Relaxed structures: C2/m TiO(001) on Fddd TiSi2(001)

4 cells of TiO(001) on 4 of TiSi2(001), with [010] along [3-10]; the film is strained by +2.4% and +0.0% in the plane and −1.1% along its normal. The learned potential PET-MAD placed the film on the substrate, for up to three pairs of terminations. DFT then relaxed up to 6 Å on each side of the interface, with the rest of the substrate held and the rest of the film rigid, and the same atoms of each slab alone.

The interface (60 O, 48 Si and 84 Ti atoms), relaxed in r2SCAN+rVV10:
192
Lattice="-0.0416 8.2623 0 -9.513 0 0 0 0 43.2" pbc="T T F"
Si -7.131 1.488 7.6
Si -2.375 1.488 7.6
Si -4.78 2.642 7.602
Si -0.024 2.642 7.602
Ti -7.16 4.13 7.578
Ti -2.403 4.13 7.578
Si -9.531 5.619 7.6
Si -4.774 5.619 7.6
Si -7.18 6.773 7.602
Si -2.423 6.773 7.602
Ti -4.802 8.261 7.578
Ti -0.046 8.261 7.578
Ti -7.136 -0.001 9.681
Ti -2.379 -0.001 9.681
Si -9.492 1.376 9.708
Si -4.736 1.376 9.708
Si -7.179 2.752 9.707
Si -2.422 2.752 9.707
Ti -4.778 4.131 9.681
Ti -0.022 4.131 9.681
Si -7.135 5.507 9.708
Si -2.378 5.507 9.708
Si -4.821 6.883 9.707
Si -0.065 6.883 9.707
Si -8.355 0.661 11.813
Si -3.598 0.661 11.813
Ti -5.957 2.065 11.816
Ti -1.2 2.065 11.816
Si -8.318 3.47 11.813
Si -3.562 3.47 11.813
Si -5.997 4.792 11.813
Si -1.241 4.792 11.813
Ti -8.356 6.197 11.816
Ti -3.599 6.197 11.816
Si -5.961 7.601 11.813
Si -1.204 7.601 11.813
Si -5.986 0.672 13.908
Ti -3.561 2.047 13.94
Ti -8.344 2.082 13.923
Si -5.921 3.459 13.91
Si -8.397 4.8 13.921
Si -3.602 4.787 13.949
Ti -5.965 6.195 13.898
Si -8.335 7.597 13.933
Si -3.545 7.595 13.93
Si -1.226 0.659 13.957
Si -1.183 3.476 13.964
Ti -1.223 6.2 13.951
Si -7.114 1.432 16.01
Si -4.795 2.716 16.029
Ti -7.152 4.134 15.992
Si -4.767 5.563 16.018
Si -7.18 6.812 16.009
Ti -4.796 8.258 15.995
Ti -9.486 0.002 16.079
Si -0.053 2.729 16.094
Ti -2.41 4.124 16.142
Si -9.509 5.511 16.096
Si -2.34 1.394 16.153
Si -2.415 6.885 16.162
Ti -7.14 8.26 18.047
Ti -4.756 4.137 18.076
Si -4.788 1.338 18.191
Si -9.266 1.428 18.204
Si -7.122 2.8 18.223
Si -7.125 5.489 18.223
Si -9.323 6.823 18.2
Si -4.838 6.929 18.177
Si -2.551 2.672 18.313
Ti -0.043 4.131 18.332
Si -2.511 5.584 18.296
Ti -2.303 8.26 18.41
Ti -5.756 0.001 20.301
Ti -1.028 2.077 20.252
Ti -6.003 4.132 20.278
O -0.767 4.125 20.311
Ti -1.038 6.169 20.283
O -1.346 8.254 20.354
Ti -3.901 6.133 20.541
O -5.847 2.059 20.64
Ti -3.885 2.128 20.63
O -5.854 6.196 20.66
Ti -8.72 0 20.842
Ti -8.455 4.125 21.233
O -8.753 2.029 21.338
O -4.122 4.143 21.302
O -8.764 6.231 21.336
O -4.012 8.256 21.311
Ti -2.106 4.149 21.97
Ti -6.884 2.008 22.239
Ti -6.903 6.26 22.241
Ti -2.148 8.254 22.177
O -4.94 2.062 23.048
O -0.208 4.129 22.967
O -0.22 8.26 22.959
Ti -0.392 2.066 23.107
Ti -5.118 4.137 23.124
O -4.982 6.203 23.087
Ti -0.409 6.191 23.113
Ti -5.12 8.26 23.155
Ti -7.844 0.002 23.92
Ti -3.107 2.091 23.918
Ti -7.829 4.132 23.922
O -3.182 4.138 23.918
Ti -3.141 6.181 23.93
O -3.16 0.001 23.987
O -7.967 2.056 24.004
O -7.983 6.206 24.006
O -1.245 2.075 24.877
O -5.996 4.121 24.892
O -1.266 6.177 24.878
O -6.024 8.26 24.9
O -4.051 2.061 25.802
O -8.818 4.126 25.802
O -4.072 6.192 25.802
O -8.839 8.258 25.802
Ti -4.144 0.014 25.866
Ti -8.911 2.079 25.866
Ti -4.165 4.145 25.866
Ti -8.932 6.21 25.866
Ti -2.095 2.011 26.657
Ti -6.862 4.077 26.657
Ti -2.116 6.142 26.657
Ti -6.883 8.208 26.657
O -7.015 2.052 26.767
O -2.268 4.118 26.767
O -7.035 6.184 26.767
O -2.289 8.249 26.767
Ti -5.099 2.056 27.63
Ti -0.353 4.122 27.63
Ti -5.12 6.188 27.63
Ti -0.374 8.253 27.63
O -7.935 0.003 28.487
O -3.189 2.069 28.487
O -7.956 4.134 28.487
O -3.21 6.2 28.487
Ti -3.346 0.046 28.592
Ti -8.113 2.111 28.592
Ti -3.367 4.177 28.592
Ti -8.134 6.242 28.592
Ti -1.3 2.034 29.393
Ti -6.067 4.1 29.393
Ti -1.321 6.165 29.393
Ti -6.088 8.231 29.393
O -6.162 2.054 29.454
O -1.416 4.119 29.454
O -6.183 6.185 29.454
O -1.437 8.25 29.454
O -8.967 2.056 30.374
O -4.221 4.122 30.374
O -8.988 6.187 30.374
O -4.242 8.253 30.374
Ti -7.113 2.049 31.315
O -2.254 2.05 31.281
O -7.021 4.115 31.281
Ti -2.367 4.114 31.315
Ti -7.134 6.18 31.315
O -2.275 6.181 31.281
O -7.042 8.246 31.281
Ti -2.388 8.246 31.315
Ti -0.305 2.051 32.149
Ti -5.072 4.117 32.149
Ti -0.326 6.182 32.149
Ti -5.093 8.248 32.149
O -5.214 2.051 32.218
O -0.468 4.117 32.218
O -5.235 6.183 32.218
O -0.489 8.248 32.218
Ti -3.325 2.047 33.094
Ti -8.091 4.113 33.094
Ti -3.345 6.179 33.094
Ti -8.112 8.244 33.094
O -1.39 2.05 33.993
O -6.157 4.115 33.993
O -1.411 6.181 33.993
O -6.178 8.247 33.993
Ti -6.315 2.05 34.151
Ti -1.569 4.115 34.151
Ti -6.336 6.181 34.151
Ti -1.59 8.246 34.151
O -4.401 2.049 34.853
Ti -8.982 2.052 34.907
O -9.168 4.114 34.853
Ti -4.236 4.118 34.907
Ti -9.003 6.184 34.907
O -4.421 6.18 34.853
O -9.188 8.246 34.853
Ti -4.257 8.249 34.907
O -7.312 2.049 35.661
O -2.566 4.115 35.661
O -7.333 6.18 35.661
O -2.587 8.246 35.661

The strained slab of C2/m TiO(001) alone (60 O and 60 Ti atoms), relaxed in r2SCAN+rVV10:
120
Lattice="-0.0416 8.2623 0 -9.513 0 0 0 0 28.8" pbc="T T F"
O -0.927 0.005 6.753
O -5.693 2.07 6.753
O -0.947 4.136 6.753
O -5.714 6.202 6.753
Ti -5.774 0.004 6.918
Ti -1.028 2.07 6.918
Ti -5.795 4.135 6.918
Ti -1.049 6.201 6.918
Ti -8.629 0.007 7.708
O -3.903 0.007 7.667
O -8.67 2.072 7.667
Ti -3.883 2.072 7.708
Ti -8.65 4.138 7.708
O -3.924 4.138 7.667
O -8.691 6.203 7.667
Ti -3.904 6.203 7.708
Ti -2.035 0.005 8.557
Ti -6.802 2.071 8.557
Ti -2.055 4.136 8.557
Ti -6.822 6.202 8.557
Ti -5.101 0.005 9.475
O -0.133 0.006 9.515
O -4.9 2.072 9.515
Ti -0.355 2.071 9.475
Ti -5.122 4.137 9.475
O -0.154 4.137 9.515
O -4.92 6.203 9.515
Ti -0.376 6.202 9.475
Ti -7.723 0.008 10.377
O -3.14 0.006 10.375
O -7.907 2.072 10.376
Ti -2.977 2.073 10.377
Ti -7.744 4.139 10.377
O -3.161 4.138 10.375
O -7.928 6.203 10.375
Ti -2.998 6.204 10.377
O -5.911 -0.001 11.322
O -1.165 2.064 11.322
O -5.932 4.129 11.322
O -1.186 6.196 11.322
O -4.005 2.064 12.231
O -8.771 4.13 12.231
O -4.025 6.195 12.231
O -8.792 8.261 12.231
Ti -4.098 0.017 12.296
Ti -8.865 2.082 12.296
Ti -4.119 4.148 12.296
Ti -8.886 6.214 12.296
Ti -2.048 2.014 13.087
Ti -6.815 4.08 13.087
Ti -2.069 6.146 13.087
Ti -6.836 8.211 13.087
O -6.968 2.056 13.197
O -2.222 4.121 13.197
O -6.989 6.187 13.197
O -2.243 8.252 13.197
Ti -5.053 2.06 14.06
Ti -0.307 4.125 14.06
Ti -5.074 6.191 14.06
Ti -0.327 8.256 14.06
O -7.889 0.006 14.917
O -3.143 2.072 14.917
O -7.909 4.138 14.917
O -3.163 6.203 14.917
Ti -3.3 0.049 15.022
Ti -8.067 2.115 15.022
Ti -3.321 4.18 15.022
Ti -8.088 6.246 15.022
Ti -1.254 2.037 15.822
Ti -6.021 4.103 15.822
Ti -1.275 6.169 15.822
Ti -6.042 8.234 15.822
O -6.115 2.057 15.884
O -1.369 4.122 15.884
O -6.136 6.188 15.884
O -1.39 8.253 15.884
O -8.921 2.059 16.803
O -4.175 4.125 16.803
O -8.942 6.19 16.803
O -4.196 8.256 16.803
Ti -7.067 2.052 17.745
O -2.208 2.053 17.711
O -6.975 4.118 17.711
Ti -2.321 4.118 17.745
Ti -7.087 6.183 17.745
O -2.228 6.184 17.711
O -6.995 8.25 17.711
Ti -2.341 8.249 17.745
O -5.168 2.055 18.647
Ti -0.259 2.054 18.578
Ti -5.026 4.12 18.578
O -0.422 4.12 18.647
O -5.189 6.186 18.647
Ti -0.279 6.185 18.578
Ti -5.046 8.251 18.578
O -0.443 8.251 18.647
Ti -3.278 2.051 19.524
Ti -8.045 4.116 19.524
Ti -3.299 6.182 19.524
Ti -8.066 8.247 19.524
O -1.344 2.053 20.423
O -6.111 4.119 20.423
O -1.365 6.184 20.423
O -6.132 8.25 20.423
Ti -6.269 2.053 20.581
Ti -1.523 4.118 20.581
Ti -6.29 6.184 20.581
Ti -1.544 8.25 20.581
Ti -8.936 2.055 21.337
O -4.354 2.052 21.283
O -9.121 4.118 21.283
Ti -4.19 4.121 21.337
Ti -8.957 6.187 21.337
O -4.375 6.183 21.283
O -9.142 8.249 21.283
Ti -4.211 8.252 21.337
O -7.266 2.052 22.09
O -2.519 4.118 22.09
O -7.286 6.184 22.09
O -2.54 8.249 22.09

The interface (60 O, 48 Si and 84 Ti atoms), relaxed in r2SCAN+rVV10:
192
Lattice="-0.0416 8.2623 0 -9.513 0 0 0 0 40.96" pbc="T T F"
Si -7.131 1.488 6.595
Si -2.375 1.488 6.595
Si -4.78 2.642 6.597
Si -0.024 2.642 6.597
Ti -7.16 4.13 6.572
Ti -2.403 4.13 6.572
Si -9.531 5.619 6.595
Si -4.774 5.619 6.595
Si -7.18 6.773 6.597
Si -2.423 6.773 6.597
Ti -4.802 8.261 6.572
Ti -0.046 8.261 6.572
Ti -7.136 -0.001 8.676
Ti -2.379 -0.001 8.676
Si -9.492 1.376 8.703
Si -4.736 1.376 8.703
Si -7.179 2.752 8.702
Si -2.422 2.752 8.702
Ti -4.778 4.131 8.676
Ti -0.022 4.131 8.676
Si -7.135 5.507 8.703
Si -2.378 5.507 8.703
Si -4.821 6.883 8.702
Si -0.065 6.883 8.702
Si -8.355 0.661 10.808
Si -3.598 0.661 10.808
Ti -5.957 2.065 10.81
Ti -1.2 2.065 10.81
Si -8.318 3.47 10.808
Si -3.562 3.47 10.808
Si -5.997 4.792 10.808
Si -1.241 4.792 10.808
Ti -8.356 6.197 10.81
Ti -3.599 6.197 10.81
Si -5.961 7.601 10.808
Si -1.204 7.601 10.808
Si -5.985 0.658 12.926
Si -1.223 0.66 12.927
Ti -8.344 2.062 12.93
Ti -3.586 2.068 12.908
Si -5.944 3.47 12.913
Si -1.187 3.469 12.929
Si -8.364 4.785 12.93
Si -3.628 4.797 12.917
Ti -5.976 6.196 12.911
Ti -1.224 6.195 12.936
Si -8.338 7.598 12.921
Si -3.587 7.604 12.926
Si -7.116 1.341 15.04
Si -2.369 1.413 15.025
Si -4.781 2.784 15.016
Si -4.767 5.546 15.034
Si -7.196 6.868 15.012
Si -2.457 6.927 15.047
Ti -4.754 0.043 15.067
Si -0.057 2.717 15.073
Ti -7.161 4.066 15.074
Ti -2.4 4.199 15.068
Si -9.51 5.468 15.064
Ti -0.049 8.21 15.077
Si -2.492 2.73 17.037
Si -7.212 5.573 17.016
Si -9.417 1.381 17.147
Si -4.867 1.633 17.127
Ti -4.834 4.226 17.17
Si -0.158 6.624 17.161
Si -4.762 6.86 17.161
Ti -2.388 0.12 17.292
Si -7.175 2.59 17.288
Ti -0.068 4.001 17.268
Si -2.53 5.689 17.284
Ti -7.166 8.168 17.28
O -7.213 3.098 18.942
O -2.482 5.319 18.969
O -2.404 0.758 19.13
O -7.184 7.668 19.138
Ti -0.588 1.212 19.692
O -0.51 3.331 19.733
Ti -5.371 7.302 19.742
Ti -5.399 3.125 19.828
O -5.287 5.189 19.824
Ti -0.65 5.42 19.77
O -5.225 1.106 19.95
O -0.509 7.427 19.973
Ti -3.3 1.14 20.715
Ti -8.088 3.243 20.652
Ti -3.341 5.266 20.681
Ti -8.096 7.373 20.731
O -8.356 1.195 20.82
O -3.564 3.189 20.785
O -8.336 5.323 20.77
O -3.628 7.307 20.833
Ti -1.63 3.222 21.582
Ti -6.411 5.274 21.615
Ti -6.396 1.187 21.678
Ti -1.671 7.308 21.684
O -4.468 1.131 22.507
O -9.245 3.243 22.451
O -4.498 5.26 22.477
O -9.262 7.366 22.517
Ti -9.491 1.176 22.582
Ti -4.715 3.199 22.601
Ti -9.487 5.3 22.599
Ti -4.759 7.326 22.591
Ti -2.596 1.161 23.431
Ti -7.365 3.229 23.404
O -2.748 3.213 23.447
Ti -2.619 5.271 23.416
Ti -7.385 7.35 23.433
O -7.53 1.163 23.461
O -7.526 5.287 23.452
O -2.801 7.342 23.468
O -0.789 1.142 24.374
O -5.556 3.208 24.374
O -0.81 5.273 24.374
O -5.577 7.339 24.374
O -3.604 1.147 25.297
O -8.37 3.212 25.297
O -3.624 5.278 25.297
O -8.391 7.344 25.297
Ti -8.464 1.165 25.362
Ti -3.718 3.231 25.362
Ti -8.485 5.296 25.362
Ti -3.739 7.362 25.362
Ti -1.647 1.097 26.153
Ti -6.414 3.163 26.153
Ti -1.668 5.228 26.153
Ti -6.435 7.294 26.153
O -6.567 1.139 26.263
O -1.821 3.204 26.263
O -6.588 5.27 26.263
O -1.842 7.335 26.263
Ti -4.652 1.143 27.125
Ti -9.418 3.208 27.125
Ti -4.672 5.274 27.125
Ti -9.439 7.339 27.125
O -2.741 1.155 27.983
O -7.508 3.221 27.983
O -2.762 5.286 27.983
O -7.529 7.352 27.983
Ti -7.666 1.197 28.088
Ti -2.92 3.263 28.088
Ti -7.686 5.329 28.088
Ti -2.94 7.394 28.088
O -5.714 1.14 28.95
Ti -0.853 1.12 28.888
Ti -5.62 3.186 28.888
O -0.968 3.205 28.95
O -5.735 5.271 28.95
Ti -0.874 5.252 28.888
Ti -5.64 7.317 28.888
O -0.989 7.336 28.95
O -8.526 1.143 29.864
O -3.78 3.209 29.864
O -8.547 5.274 29.864
O -3.8 7.34 29.864
Ti -6.675 1.133 30.794
O -1.821 1.134 30.77
O -6.588 3.2 30.77
Ti -1.928 3.198 30.794
Ti -6.695 5.264 30.794
O -1.842 5.265 30.77
O -6.609 7.331 30.77
Ti -1.949 7.329 30.794
Ti -9.406 1.136 31.677
O -4.738 1.135 31.657
O -9.505 3.201 31.657
Ti -4.66 3.202 31.677
Ti -9.427 5.268 31.677
O -4.759 5.267 31.657
O -9.526 7.332 31.657
Ti -4.681 7.333 31.677
Ti -2.831 1.135 32.647
Ti -7.598 3.2 32.647
Ti -2.851 5.266 32.647
Ti -7.618 7.332 32.647
Ti -5.681 1.133 33.463
O -0.967 1.135 33.547
O -5.734 3.201 33.547
Ti -0.935 3.199 33.463
Ti -5.702 5.264 33.463
O -0.988 5.266 33.547
O -5.755 7.332 33.547
Ti -0.956 7.33 33.463
Ti -8.635 1.134 34.273
Ti -3.889 3.2 34.273
Ti -8.655 5.265 34.273
Ti -3.909 7.331 34.273
O -3.881 1.135 34.465
O -8.648 3.201 34.465
O -3.902 5.266 34.465
O -8.668 7.332 34.465

The strained slab of C2/m TiO(001) alone (60 O and 60 Ti atoms), relaxed in r2SCAN+rVV10:
120
Lattice="-0.0416 8.2623 0 -9.513 0 0 0 0 28.8" pbc="T T F"
O -2.293 1.135 6.788
O -7.06 3.2 6.788
O -2.313 5.266 6.788
O -7.08 7.331 6.788
O -5.234 1.137 7.509
Ti -0.586 1.134 7.468
Ti -5.353 3.2 7.468
O -0.488 3.203 7.509
O -5.255 5.268 7.509
Ti -0.606 5.266 7.468
Ti -5.373 7.331 7.469
O -0.508 7.334 7.509
Ti -3.35 1.139 8.228
Ti -8.117 3.204 8.228
Ti -3.371 5.27 8.228
Ti -8.138 7.336 8.228
O -8.277 1.138 8.415
O -3.531 3.204 8.415
O -8.298 5.269 8.415
O -3.552 7.335 8.415
Ti -6.338 1.137 9.286
Ti -1.591 3.203 9.286
Ti -6.358 5.269 9.286
Ti -1.612 7.334 9.286
O -4.42 1.137 10.123
O -9.186 3.203 10.123
O -4.44 5.268 10.123
O -9.207 7.334 10.123
Ti -9.448 1.137 10.2
Ti -4.702 3.202 10.2
Ti -9.469 5.268 10.2
Ti -4.722 7.334 10.2
Ti -2.55 1.139 11.046
Ti -7.317 3.205 11.046
Ti -2.571 5.27 11.046
Ti -7.338 7.336 11.046
O -7.485 1.138 11.075
O -2.739 3.204 11.075
O -7.506 5.269 11.075
O -2.76 7.335 11.075
O -0.747 1.128 12
O -5.513 3.194 12
O -0.767 5.259 12
O -5.534 7.325 12
O -3.561 1.133 12.923
O -8.328 3.198 12.923
O -3.582 5.264 12.923
O -8.348 7.329 12.923
Ti -8.421 1.151 12.988
Ti -3.675 3.217 12.988
Ti -8.442 5.282 12.988
Ti -3.696 7.348 12.988
Ti -1.605 1.083 13.779
Ti -6.371 3.149 13.779
Ti -1.625 5.214 13.779
Ti -6.392 7.28 13.779
O -6.524 1.124 13.889
O -1.778 3.19 13.889
O -6.545 5.255 13.889
O -1.799 7.321 13.889
Ti -4.609 1.128 14.751
Ti -9.376 3.194 14.751
Ti -4.63 5.26 14.751
Ti -9.397 7.325 14.751
O -2.699 1.141 15.609
O -7.466 3.206 15.609
O -2.72 5.272 15.609
O -7.486 7.338 15.609
Ti -7.623 1.183 15.714
Ti -2.877 3.249 15.714
Ti -7.644 5.314 15.714
Ti -2.898 7.38 15.714
Ti -0.81 1.106 16.514
Ti -5.577 3.172 16.514
Ti -0.831 5.237 16.514
Ti -5.598 7.303 16.514
O -5.671 1.125 16.576
O -0.925 3.191 16.576
O -5.692 5.257 16.576
O -0.946 7.322 16.576
O -8.483 1.129 17.49
O -3.737 3.194 17.49
O -8.504 5.26 17.49
O -3.758 7.326 17.49
Ti -6.632 1.118 18.419
O -1.778 1.12 18.396
O -6.545 3.186 18.396
Ti -1.886 3.184 18.419
Ti -6.653 5.25 18.419
O -1.799 5.251 18.396
O -6.566 7.317 18.396
Ti -1.907 7.315 18.419
Ti -9.363 1.122 19.303
O -4.696 1.121 19.283
O -9.463 3.187 19.283
Ti -4.617 3.188 19.303
Ti -9.384 5.253 19.303
O -4.716 5.252 19.283
O -9.483 7.318 19.283
Ti -4.638 7.319 19.303
Ti -2.788 1.121 20.273
Ti -7.555 3.186 20.273
Ti -2.809 5.252 20.273
Ti -7.576 7.317 20.273
Ti -5.639 1.119 21.089
Ti -0.893 3.185 21.089
Ti -5.66 5.25 21.089
Ti -0.913 7.316 21.089
O -0.925 1.121 21.173
O -5.692 3.186 21.173
O -0.946 5.252 21.173
O -5.713 7.318 21.173
Ti -8.592 1.12 21.899
Ti -3.846 3.186 21.899
Ti -8.613 5.251 21.899
Ti -3.867 7.317 21.899
O -3.838 1.121 22.09
O -8.605 3.186 22.09
O -3.859 5.252 22.09
O -8.626 7.317 22.09
